Relaxed point defects in BaPt2Sn2 (C2/m)

Each is one defect in a periodic cell, named by the atoms that it adds and removes. Nearby atoms may have rearranged, and its site needn't be the most stable one. Unless it was free, the lattice is the bulk crystal's, which may come from another functional.

One Ba vacancy (Ba9Pt20Sn20), relaxed in r2SCAN:
49
Lattice="10.1429 -3.4084 -0.0821 3.381 10.2252 -0.0274 -7.038 6.8168 10.5969" pbc="T T T"
Pt 6.734 -1.397 0.028
Pt 10.352 1.916 0.019
Pt 3.512 2.019 0.029
Pt 6.94 5.346 0.022
Pt 3.589 8.824 0.137
Sn 8.241 3.252 1.146
Sn 11.631 6.761 1.114
Sn 4.871 6.735 1.192
Sn 4.661 -0.059 1.251
Sn 1.481 3.227 1.296
Ba 8.302 -0.02 2.539
Ba 8.338 6.809 2.538
Ba 4.956 3.424 2.575
Ba 1.575 6.829 2.605
Pt 8.299 3.407 3.889
Pt 4.908 6.775 3.919
Pt 1.5 10.227 3.934
Pt 8.311 10.231 3.916
Pt 1.538 3.441 3.986
Sn 6.552 8.568 5.139
Sn 3.214 1.694 5.21
Sn 6.63 1.709 5.235
Sn 6.643 5.142 5.25
Sn 3.297 8.596 5.185
Sn 3.283 11.879 5.178
Sn 3.238 5.126 5.295
Sn -0.122 5.153 5.305
Sn -0.148 8.523 5.294
Sn -0.123 11.953 5.306
Pt -1.775 3.417 6.6
Pt 4.955 3.42 6.574
Pt 1.586 6.873 6.624
Pt -1.824 10.283 6.614
Pt 4.958 10.258 6.615
Ba 4.902 6.873 7.934
Ba 1.584 3.44 7.961
Ba -1.831 6.845 7.984
Ba 1.575 10.224 7.953
Ba -1.843 13.676 7.97
Sn 1.684 13.701 9.304
Sn -5.075 6.922 9.44
Sn 1.604 6.918 9.409
Sn -1.752 10.393 9.355
Sn 5.075 10.409 9.358
Pt 3.027 4.871 10.505
Pt -0.516 8.282 10.534
Pt -3.842 11.702 10.548
Pt 2.976 11.659 10.484
Pt -0.348 15.048 10.49

One Pt vacancy (Ba10Pt19Sn20), relaxed in r2SCAN:
49
Lattice="10.1429 -3.4084 -0.0821 3.381 10.2252 -0.0274 -7.038 6.8168 10.5969" pbc="T T T"
Pt 10.295 1.855 -0.059
Pt 6.824 -1.392 -0.027
Pt 3.419 1.986 0.005
Pt 6.898 5.305 -0.01
Pt 3.471 8.849 0
Sn 11.585 6.779 1.012
Sn 8.238 3.248 1.121
Sn 4.755 -0.073 1.18
Sn 1.512 3.349 1.246
Sn 4.851 6.74 1.161
Ba 8.307 -0.021 2.511
Ba 8.33 6.791 2.53
Ba 4.887 10.219 2.529
Ba 4.967 3.401 2.559
Ba 1.556 6.837 2.586
Pt 1.54 3.41 3.95
Pt 8.295 3.381 3.872
Pt 4.904 6.809 3.902
Pt 1.527 10.229 3.88
Pt 8.27 10.23 3.882
Sn 6.615 1.687 5.223
Sn 6.628 5.124 5.212
Sn 3.24 8.548 5.24
Sn 6.596 8.521 5.205
Sn 3.243 11.922 5.238
Sn -0.133 11.955 5.249
Sn 3.249 1.729 5.26
Sn -0.12 5.125 5.282
Sn 3.238 5.105 5.258
Sn -0.143 8.519 5.261
Pt -1.788 3.407 6.609
Pt 4.968 3.424 6.599
Pt 1.567 6.849 6.611
Pt 4.951 10.248 6.553
Pt -1.816 10.253 6.577
Ba -1.84 6.807 7.936
Ba 4.895 6.823 7.924
Ba 1.526 10.268 7.916
Ba 1.606 3.482 8
Ba -1.812 13.648 7.952
Sn 5.044 10.304 9.274
Sn -1.793 10.35 9.299
Sn 1.717 13.652 9.326
Sn -5.053 6.835 9.44
Sn 1.531 6.996 9.355
Pt -0.551 8.326 10.486
Pt 3.03 11.578 10.48
Pt -0.296 14.982 10.507
Pt -3.755 11.719 10.552

One Sn vacancy (Ba10Pt20Sn19), relaxed in r2SCAN:
49
Lattice="10.1429 -3.4084 -0.0821 3.381 10.2252 -0.0274 -7.038 6.8168 10.5969" pbc="T T T"
Pt 6.856 -1.444 -0.002
Pt 6.759 5.398 -0.01
Pt 3.499 8.809 0.012
Sn 1.468 3.388 1.088
Sn 11.584 6.713 1.073
Sn 4.832 -0.069 1.189
Sn 8.139 3.351 1.168
Sn 4.809 6.805 1.234
Ba 8.341 6.797 2.516
Ba 8.418 -0.091 2.58
Ba 4.892 3.407 2.565
Ba 1.533 6.787 2.597
Ba 4.868 10.314 2.614
Pt 1.643 3.516 3.822
Pt 8.292 3.385 3.891
Pt 4.889 6.81 3.943
Pt 1.419 10.097 3.865
Pt 8.271 10.215 3.878
Sn 3.153 1.72 5.249
Sn 6.563 1.708 5.158
Sn 6.631 5.121 5.227
Sn 6.659 8.479 5.164
Sn -0.138 5.042 5.275
Sn 3.257 5.129 5.301
Sn -0.171 8.453 5.312
Sn 3.253 8.615 5.25
Sn -0.047 11.951 5.257
Pt 4.948 3.399 6.54
Pt 1.577 6.818 6.566
Pt -1.777 10.246 6.58
Pt -1.928 3.535 6.69
Pt 5.072 10.124 6.658
Ba 1.653 10.318 7.834
Ba 1.464 3.336 7.888
Ba 4.96 6.872 7.909
Ba -1.84 6.789 7.974
Ba -1.848 13.64 7.954
Sn -5.115 6.922 9.343
Sn 1.662 6.857 9.272
Sn -1.621 10.227 9.302
Sn 5.055 10.258 9.39
Sn 1.617 13.711 9.373
Pt 3.007 4.84 10.453
Pt -0.309 8.204 10.536
Pt 3.071 8.806 10.512
Pt 2.963 11.638 10.491
Pt -0.41 15.105 10.516
Pt -3.519 8.784 10.561
Pt -3.574 11.637 10.554
